Relaxed surfaces of LaNbNi2Si2 (P-6m2)

Miller indices refer to the conventional cell with roughly a = 4.0 Å, c = 7.5 Å. A slab's termination, or an adsorbate's site, needn't be the most stable one. Unless it was free, the lattice is the bulk crystal's, which may come from another functional.

A (0001) slab (2 La, 2 Nb, 4 Ni and 4 Si atoms), relaxed in r2SCAN with the first 4 atoms held:
12
Lattice="3.9837 0 0 -1.9918 3.45 0 0 0 28.2949" pbc="T T F"
La 0 0 13.09
Si 1.992 1.15 15.205
Ni 0 2.3 15.525
Nb 0 0 16.782
Si 1.992 1.15 8.006
Ni 0 2.3 8.183
Nb 0 0 9.379
Ni 0 2.3 10.742
Si 1.992 1.15 10.893
Ni 0 2.3 18.062
Si 1.992 1.15 18.449
La 0 0 20.347

A (10-12) slab (5 La, 5 Nb, 10 Ni and 10 Si atoms), relaxed in r2SCAN with the first 8 atoms held:
30
Lattice="3.9837 0 0 0 10.1069 0 0 0 27.1495" pbc="T T F"
Si 0 5.372 11.767
Ni 1.992 8.229 12.862
La 0 0.686 13.684
Ni 0 4.035 13.665
Nb 1.992 5.739 13.684
Si 0 7.677 13.92
Si 1.992 3.017 14.288
Ni 0 5.873 15.383
Ni 1.992 2.903 8.302
Si 0 1.999 8.618
La 0 5.364 8.633
Ni 0 8.763 8.756
Nb 1.992 0.217 8.863
Si 1.992 7.674 9.176
Ni 0 0.531 10.445
La 1.992 3.063 11.125
Ni 1.992 6.388 11.109
Nb 0 8.097 11.158
Si 1.992 10.064 11.507
La 1.992 8.437 16.15
Ni 1.992 1.69 16.235
Nb 0 3.458 16.153
Si 1.992 5.36 16.516
Si 0 0.707 16.848
Ni 1.992 3.541 17.986
Ni 0 9.305 18.636
Nb 1.992 0.923 18.657
Si 0 2.706 18.714
La 0 6.059 18.763
Si 1.992 8.437 19.232

A (0001) slab (8 La, 8 Nb, 16 Ni and 16 Si atoms), relaxed in r2SCAN:
48
Lattice="3.9837 0 0 0 13.7999 0 0 0 30.4103" pbc="T T F"
La 0 0.061 7.979
La 1.992 10.359 8.018
Si 0 11.522 9.835
Si 1.992 1.167 9.86
Si 0 4.576 10.132
Si 1.992 8.051 10.081
Ni 0 9.21 10.164
Ni 1.992 12.654 10.221
Ni 0 2.254 10.272
Ni 1.992 5.739 10.312
Nb 1.992 3.362 11.481
Nb 0 6.914 11.458
Nb 1.992 10.42 11.548
Nb 0 13.784 11.541
Ni 0 9.23 12.72
Ni 1.992 12.652 12.748
Ni 0 2.268 12.803
Ni 1.992 5.746 12.829
Si 0 4.59 12.961
Si 1.992 8.055 13.012
Si 1.992 1.132 13.163
Si 0 11.509 13.173
La 1.992 3.452 15.19
La 0 6.891 15.161
La 1.992 10.352 15.22
La 0 13.791 15.249
Si 0 4.609 17.238
Si 1.992 8.032 17.248
Si 1.992 1.155 17.398
Si 0 11.489 17.449
Ni 0 9.168 17.607
Ni 1.992 12.646 17.582
Ni 0 2.33 17.69
Ni 1.992 5.752 17.662
Nb 1.992 3.52 18.862
Nb 0 6.885 18.87
Nb 1.992 10.261 18.93
Nb 0 0.014 18.952
Ni 0 9.154 20.138
Ni 1.992 12.639 20.099
Ni 0 2.31 20.246
Ni 1.992 5.754 20.189
Si 1.992 1.151 20.33
Si 0 11.476 20.278
Si 0 4.622 20.575
Si 1.992 8.067 20.55
La 1.992 3.459 22.392
La 0 6.961 22.431

A (10-13) slab (6 La, 6 Nb, 12 Ni and 12 Si atoms), relaxed in r2SCAN with the first 14 atoms held:
36
Lattice="3.9837 0 0 1.9918 12.7146 0 0 0 27.0172" pbc="T T F"
La 3.984 4.29 11.182
Ni 3.984 7.576 11.828
Ni 1.992 11.846 11.872
Si 1.992 6.454 12.236
Nb 1.992 9.243 12.184
Si 3.984 11.095 12.799
La 1.992 1.481 13.186
Ni 1.992 4.768 13.832
Ni 3.984 9.037 13.875
Si 3.984 3.646 14.24
Nb 3.984 6.434 14.188
Si 1.992 8.287 14.803
La 1.992 11.388 15.189
Ni 3.984 1.959 15.836
Ni 1.992 0.564 7.969
Si 1.992 12.142 8.319
Nb 3.984 2.058 8.378
Ni 3.984 4.787 8.38
Si 1.992 3.829 8.517
La 1.992 7.091 9.172
Ni 1.992 10.375 9.797
Ni 1.992 2.024 10.019
Nb 3.984 12.005 10.147
Si 3.984 9.282 10.256
Si 3.984 1.144 10.835
Ni 1.992 6.251 15.922
Nb 1.992 3.689 16.116
Si 1.992 0.873 16.264
Si 3.984 5.557 16.895
La 3.984 8.627 17.188
Ni 3.984 11.802 17.792
Ni 3.984 3.452 17.982
Nb 3.984 0.744 18.09
Si 1.992 10.816 18.221
Si 1.992 2.429 18.478
La 1.992 5.466 19.053

A (10-14) slab (7 La, 7 Nb, 14 Ni and 14 Si atoms), relaxed in r2SCAN with the first 18 atoms held:
42
Lattice="3.9837 0 0 0 15.6517 0 0 0 27.8828" pbc="T T F"
Si 1.992 3.5 11.924
Ni 0 12.745 12.137
Si 1.992 11.58 12.398
Ni 1.992 1.322 12.727
La 1.992 6.526 12.704
Nb 1.992 14.352 12.704
Si 0 0.459 13.551
Ni 1.992 9.703 13.765
Si 0 8.539 14.026
La 0 3.485 14.331
Nb 0 11.311 14.331
Ni 0 13.932 14.355
Si 1.992 13.069 15.179
Ni 0 6.661 15.393
Si 1.992 5.497 15.654
La 1.992 0.443 15.959
Nb 1.992 8.269 15.959
Ni 1.992 10.89 15.983
La 0 0.096 7.945
Si 1.992 1.986 8.985
Ni 0 3.128 9.024
Nb 1.992 4.63 9.561
La 1.992 12.662 9.572
Ni 1.992 7.334 9.83
Si 0 6.386 9.954
Ni 1.992 0.123 10.479
Si 0 14.572 10.685
Nb 0 1.724 11.084
La 0 9.478 11.148
Ni 0 4.394 11.165
Si 0 9.951 16.695
Ni 1.992 3.543 16.968
Si 0 2.487 17.337
Nb 0 5.277 17.582
Ni 0 7.833 17.601
La 0 13.033 17.619
Si 1.992 6.904 18.317
Ni 0 0.465 18.563
Si 1.992 15.088 18.859
Nb 1.992 2.073 19.091
Ni 1.992 4.754 19.205
Si 0 3.718 19.717
